Relaxed surfaces of AgCo3Ru4O12 (Im-3)

Miller indices refer to the conventional cell with roughly a = 7.4 Å. A slab's termination, or an adsorbate's site, needn't be the most stable one. Unless it was free, the lattice is the bulk crystal's, which may come from another functional.

A (100) slab (3 Ag, 9 Co, 36 O and 12 Ru atoms, net moment 2.1 μB), relaxed in r2SCAN with the first 20 atoms held:
60
Lattice="7.404 0 0 0 7.404 0 0 0 24.2186" pbc="T T F"
O 0 1.307 10.945
O 1.341 3.702 10.912
O 6.063 3.702 10.912
O 0 6.097 10.945
Ru 1.851 1.851 11.456
Ru 5.553 1.851 11.456
Ru 1.851 5.553 11.456
Ru 5.553 5.553 11.456
O 2.361 0 11.999
O 5.043 0 11.999
O 3.702 2.395 11.966
O 3.702 5.009 11.966
Ag 0 0 13.307
Co 3.702 0 13.307
O 1.307 2.361 13.307
O 6.097 2.361 13.307
Co 0 3.702 13.307
Co 3.702 3.702 13.307
O 1.307 5.043 13.307
O 6.097 5.043 13.307
O 5.207 0.001 7.24
O 2.076 7.395 7.196
O 3.701 2.237 7.327
O 3.695 5.128 7.376
Ru 1.926 1.767 7.783
Ru 5.472 1.807 7.834
Ru 1.898 5.629 7.814
Ru 5.473 5.629 7.835
O 1.398 3.708 8.187
O 6 3.719 8.206
O 7.387 1.397 8.307
O 7.38 6.064 8.307
Co 0.006 3.699 9.498
Co 3.688 0.006 9.633
Co 7.399 0.013 9.58
O 2.401 1.313 9.627
O 5.013 1.299 9.632
Ag 3.682 3.698 9.576
O 2.39 6.089 9.628
O 4.989 6.092 9.636
O 2.303 7.396 14.536
O 3.691 2.338 14.573
O 3.707 5.037 14.611
O 5.053 7.398 14.614
Ru 1.889 1.857 15.149
Ru 5.45 1.817 15.207
Ru 1.878 5.547 15.156
Ru 5.502 5.591 15.234
O 7.375 6.019 15.812
O 7.344 1.455 15.922
O 1.635 3.716 15.926
O 5.883 3.711 15.855
Co 0.894 -0.001 16.645
Co 0.025 3.294 16.747
Co 3.689 0.011 17.046
O 4.812 1.454 16.955
O 4.833 5.992 16.954
O 2.239 6.167 17.044
O 2.224 1.252 17.067
Ag 3.724 3.724 17.196

A (301) slab (5 Ag, 15 Co, 60 O and 20 Ru atoms, net moment 2 μB), relaxed in r2SCAN with the first 38 atoms held:
100
Lattice="7.404 0 0 3.702 11.7067 0 0 0 26.4388" pbc="T T F"
O 2.395 0.101 11.146
O 5.009 0.101 11.146
O 7.404 5.037 11.378
O 3.702 8.872 11.581
Ag 3.702 2.341 11.893
Co 7.404 2.341 11.893
Ru 5.553 8.195 11.893
Ru 9.255 8.195 11.893
O 7.404 7.518 12.205
O 3.702 11.352 12.407
O 2.395 4.581 12.639
O 5.009 4.581 12.639
O 6.063 9.779 12.994
O 8.745 9.779 12.994
Ru 1.851 0 13.063
Ru 5.553 0 13.063
O 1.341 1.928 13.133
O 6.063 1.928 13.133
Co 3.702 5.853 13.063
Co 7.404 5.853 13.063
O 2.395 7.125 13.487
O 5.009 7.125 13.487
O 3.702 0.354 13.719
O 7.404 4.189 13.922
Ru 1.851 3.512 14.234
Ru 5.553 3.512 14.234
Ag 3.702 9.365 14.234
Co 7.404 9.365 14.234
O 3.702 2.835 14.546
O 7.404 6.67 14.749
O 5.009 11.605 14.981
O 9.799 11.605 14.981
O 2.361 5.096 15.335
O 5.043 5.096 15.335
Co 3.702 1.171 15.405
Co 7.404 1.171 15.405
Ru 5.553 7.024 15.405
Ru 9.255 7.024 15.405
Ag 7.448 0.399 7.092
O 7.398 9.514 7.724
O 6.221 2.206 8.011
O 1.388 2.305 7.977
Co 7.409 11.374 8.138
O 5.143 7.497 8.248
O 5.619 11.32 8.234
O 9.199 11.323 8.215
O 9.647 7.499 8.252
Co 7.407 3.518 8.412
Ru 5.525 9.268 8.49
Ru 9.281 9.285 8.486
Co 2.91 3.325 8.571
Ag 7.484 6.728 8.582
O 3.73 1.541 8.84
O 8.868 4.664 8.782
O 6.24 4.834 8.891
O 3.7 9.606 9.129
Co 3.705 6.967 9.418
Ru 5.639 1.22 9.514
Ru 1.779 1.155 9.569
O 3.738 4.438 9.915
O 7.391 0.545 10.005
O 6.086 9.328 10.336
O 8.724 9.321 10.334
O 1.414 2.755 10.726
O 6.019 2.776 10.678
Ru 1.844 4.723 10.727
Ru 5.584 4.713 10.661
O 2.331 6.626 10.744
Co 7.413 10.577 10.706
O 5.062 6.628 10.752
Co 3.69 10.518 10.76
O 6.044 8.977 15.466
O 8.744 8.962 15.483
O 6.076 2.407 15.786
O 1.235 2.494 15.812
O 3.699 7.377 16.022
O 7.438 11.21 16.245
Co 3.7 4.594 16.622
Ag 7.385 4.691 16.564
Ru 9.285 10.598 16.633
Ru 5.604 10.53 16.666
O 3.755 9.913 16.93
O 3.732 2.064 17.053
O 6.154 7.03 17.297
O 8.823 7.041 17.374
O 1.557 0.415 17.694
O 5.986 0.442 17.654
Ru 1.797 2.215 17.687
Ru 5.668 2.305 17.652
Co 3.221 8.211 17.765
Co 7.47 8.354 17.76
O 2.361 4.122 17.986
O 5.015 4.225 17.963
O 8.97 9.408 18.116
O 6.233 9.574 18.126
O 7.403 2.676 18.312
Ru 9.017 5.678 18.743
Ru 5.449 5.924 18.689
O 3.569 6.532 18.739
O 7.268 5.633 19.308

A (110) slab (2 Ag, 6 Co, 24 O and 8 Ru atoms), relaxed in r2SCAN with the first 16 atoms held:
40
Lattice="6.412 0 0 -2.1373 6.0453 0 0 0 24.1457" pbc="T T F"
O 1.529 3.453 10.729
Ru 1.069 1.511 10.752
Co 4.275 1.511 10.752
Co 0 4.534 10.752
Ru 3.206 4.534 10.752
O -1.529 5.615 10.776
O -0.608 2.031 11.7
O 2.157 5.942 11.7
O 2.118 1.394 12.445
O 3.666 3.584 12.445
O -0.019 4.548 12.625
Ag 0 0 13.37
Ru 3.206 0 13.37
Ru -1.069 3.023 13.37
Co 2.137 3.023 13.37
O 4.294 1.498 14.115
O 1.594 0.591 7.265
O 4.249 4.346 7.265
O 4.153 1.598 7.477
Ag 2.013 3.11 7.803
Co -2.103 6.021 8.073
Ru 3.134 0.123 8.19
Ru 5.204 3.049 8.19
O 0.039 4.506 8.867
O 0.021 1.641 9.026
O 2.734 5.479 9.026
O 2.743 0.97 9.871
O 4.274 3.136 9.871
O 0.617 2.459 14.266
O 2.161 4.644 14.266
O 2.07 0.143 15.07
O 4.83 4.046 15.07
Co 4.234 1.54 15.985
Ru 0.979 1.621 15.967
Co -0.013 4.543 16.036
Ru 3.073 4.582 15.967
O 5.776 0.45 16.177
O 2.708 2.619 16.18
O -0.023 2.902 16.863
O 1.531 5.099 16.863

A (310) slab (5 Ag, 15 Co, 60 O and 20 Ru atoms, net moment 0.1 μB), relaxed in r2SCAN with the first 32 atoms held:
100
Lattice="7.404 0 0 -3.702 11.7067 0 0 0 26.1267" pbc="T T F"
O 2.361 5.923 11.135
O 5.043 5.923 11.135
O 0 9.88 11.076
O 0 2.029 11.216
Ru 1.851 2.341 11.893
Ru 5.553 2.341 11.893
Co 0 8.195 11.893
Co 3.702 8.195 11.893
O 3.702 2.653 12.57
O -2.361 10.466 12.65
O 2.361 10.466 12.65
O 0 6.509 12.709
O 1.307 3.936 12.962
O 6.097 3.936 12.962
Co 0 0 13.063
Ag 3.702 0 13.063
Ru -1.851 5.853 13.063
Ru 1.851 5.853 13.063
O -2.395 7.771 13.165
O 2.395 7.771 13.165
O 3.702 5.197 13.418
O 1.341 1.24 13.477
O 6.063 1.24 13.477
O 0 9.053 13.557
Co 0 3.512 14.234
Co 3.702 3.512 14.234
Ru -1.851 9.365 14.234
Ru 1.851 9.365 14.234
O 3.702 9.677 14.911
O -1.341 5.784 14.991
O 1.341 5.784 14.991
O 3.702 1.827 15.05
O -3.201 11.342 6.379
Ag 2.913 10.001 7.595
Ru 1.521 0.157 7.669
Co 4.476 5.792 7.722
O 3.878 4.053 7.937
O 2.619 1.65 8.008
O -1.304 8.097 8.022
O 1.422 8.292 8.095
Co -0.045 9.329 8.411
O 5.454 1.603 8.462
Ru 2.055 3.582 8.474
O -1.269 5.385 8.453
O 0.25 2.826 8.637
Ru 5.754 3.415 8.559
O 1.516 5.398 8.551
O 3.685 7.049 8.775
O -1.502 10.517 8.783
O 1.098 10.762 8.91
Co 3.913 1.038 9.359
Co 0.133 1.118 9.511
Ru -1.806 7.107 9.506
Ru 1.87 7.084 9.488
O 0.029 7.281 10.246
O 2.457 3.428 10.333
O 3.651 11.142 10.25
O 5.088 3.489 10.367
O 2.368 8.638 10.645
O 2.333 0.744 10.673
Ag 0.039 4.734 10.702
O -2.343 8.613 10.674
Ru -1.886 10.53 10.722
Ru 1.814 10.539 10.706
Co 3.72 4.717 10.759
O 4.974 0.733 10.93
O 1.263 10.986 15.199
Ru 1.803 1.197 15.419
Ru 5.535 1.179 15.414
Co 0.009 7.008 15.393
Ag 3.748 6.997 15.419
O 1.321 3.098 15.473
O 6.087 3.067 15.49
O -1.368 10.975 15.464
O 1.406 8.198 15.771
O -1.301 8.252 15.809
O -0.044 0.54 15.866
O 3.721 4.426 15.852
Ru 5.659 4.647 16.575
Ru 1.798 4.673 16.582
Co 3.845 10.539 16.626
Co 0.172 10.629 16.668
O 0.031 4.83 17.181
O 4.847 1.036 17.282
O 2.176 1.262 17.386
O 3.912 8.858 17.541
Ru 1.946 8.236 17.619
O 1.65 10.08 17.648
O 2.422 6.286 17.716
O 5.178 6.256 17.748
Ru -1.636 8.153 17.721
Co 3.663 2.377 17.755
O -1.052 10.073 18.044
O 0.154 7.706 18.092
O 4.97 3.679 18.176
O 2.504 3.775 18.217
Co 3.774 5.142 18.188
Ru -2.077 11.564 18.513
Ag 6.319 0.516 18.72
O 0.652 0.132 19.915

A (321) slab (6 Ag, 18 Co, 72 O and 24 Ru atoms, net moment 4 μB), relaxed in r2SCAN with the first 50 atoms held:
120
Lattice="6.412 0 0 -2.1373 15.9944 0 0 0 26.7957" pbc="T T F"
O 4.255 15.496 11.168
O 0.608 2.172 11.271
O -0.608 4.8 11.339
O -0.019 7.481 11.389
O 3.666 6.511 11.535
Co 2.137 1.142 11.603
Ru 5.343 1.142 11.603
Ru 1.069 9.14 11.603
Ag 4.275 9.14 11.603
O -1.529 11.768 11.67
O 2.157 10.799 11.817
O 3.666 0.113 11.934
O 2.746 13.479 11.866
O 4.294 2.783 12.038
O 2.118 4.442 12.252
Co 2.137 6.284 12.592
Ru 5.343 6.284 12.592
Ru 1.069 14.281 12.592
Co 4.275 14.281 12.592
O 2.157 8.125 12.933
O -0.019 9.784 13.146
O 0.608 12.454 13.25
O -0.608 15.083 13.318
O 2.118 1.768 13.368
O 5.804 0.799 13.514
Ag 0 3.427 13.581
Ru 3.206 3.427 13.581
O 0.608 6.056 13.649
Ru -1.069 11.425 13.581
Co 2.137 11.425 13.581
O 4.294 5.086 13.795
O 4.883 7.767 13.845
O 3.666 10.395 13.913
O 4.294 13.065 14.017
O 2.118 14.724 14.23
Ru 1.069 0.571 14.571
Co 4.275 0.571 14.571
Co 0 8.568 14.571
Ru 3.206 8.568 14.571
O 4.294 2.413 14.911
O 2.118 4.072 15.125
O 2.746 6.742 15.229
O 1.529 9.37 15.297
O 2.118 12.05 15.346
O -0.608 11.081 15.492
O 2.746 0.344 15.628
Ru 1.069 5.712 15.56
Co 4.275 5.712 15.56
Ag 0 13.71 15.56
Ru 3.206 13.71 15.56
O -0.055 4.964 6.606
Ag 1.928 4.072 6.896
O 1.846 10.696 7.249
O 2.71 13.172 7.176
O 3.922 3.093 7.341
O 1.564 1.833 7.642
Ru 1.123 12.346 7.745
Ru 5.2 4.367 7.765
Co 4.233 12.439 7.805
O -0.646 11.417 7.863
O 0.552 8.624 8.221
O 0.181 14.175 8.17
Ag 2.107 15.232 8.21
O 4.222 15.788 8.37
Co 0.033 1.585 8.624
Co 2.099 9.61 8.621
Ru 3.111 1.752 8.691
Ru -1.012 9.635 8.719
O -0.018 3.447 8.973
O 4.767 7.767 9.045
O 4.319 5.199 9.23
O 3.657 10.553 9.216
Co 0.151 7.124 9.493
O 4.274 13.22 9.471
O 1.514 12.185 9.606
Ru -1.042 14.85 9.587
O 4.867 1.508 9.684
O 1.514 5.789 9.67
Ru 3.229 6.8 9.654
O 2.162 0.505 9.861
O 2.74 3.225 9.92
O 2.264 8.488 10.117
O -0.061 10.186 10.309
Ru 1.047 4.025 10.574
Co 4.297 3.975 10.642
Co -0.021 12.046 10.641
Ru 3.205 12.007 10.619
O 0.013 13.858 10.983
O 0.549 2.016 15.834
O -1.961 15.277 15.824
O 5.775 4.709 15.933
O -0.027 7.312 15.93
O 4.202 8.994 16.271
Co 2.046 2.82 16.634
Ru 5.316 2.888 16.638
Ru 1.045 10.824 16.582
Co 4.262 10.807 16.567
O 4.303 12.658 16.85
O 2.135 14.271 17.168
O 4.19 6.452 17.281
O 4.931 1.047 17.375
O 3.604 3.562 17.363
Ru 3.238 0.01 17.464
Co 0.34 0.343 17.473
O 1.605 5.455 17.488
Ru -0.914 7.981 17.515
O 0.045 9.602 17.708
O 2.684 10.738 17.666
Ag 2.195 8.085 17.843
O 2.009 1.42 17.881
O 0.034 3.357 18.06
O 0.519 12.208 18.076
Co 2.452 12.61 18.223
O -0.472 15.014 18.305
Ru 3.406 5.143 18.421
Ru -1.012 13.248 18.363
Co 0.032 5.173 18.507
O 0.058 7.048 18.779
O 3.938 12.899 19.348
O 4.872 5.023 19.458
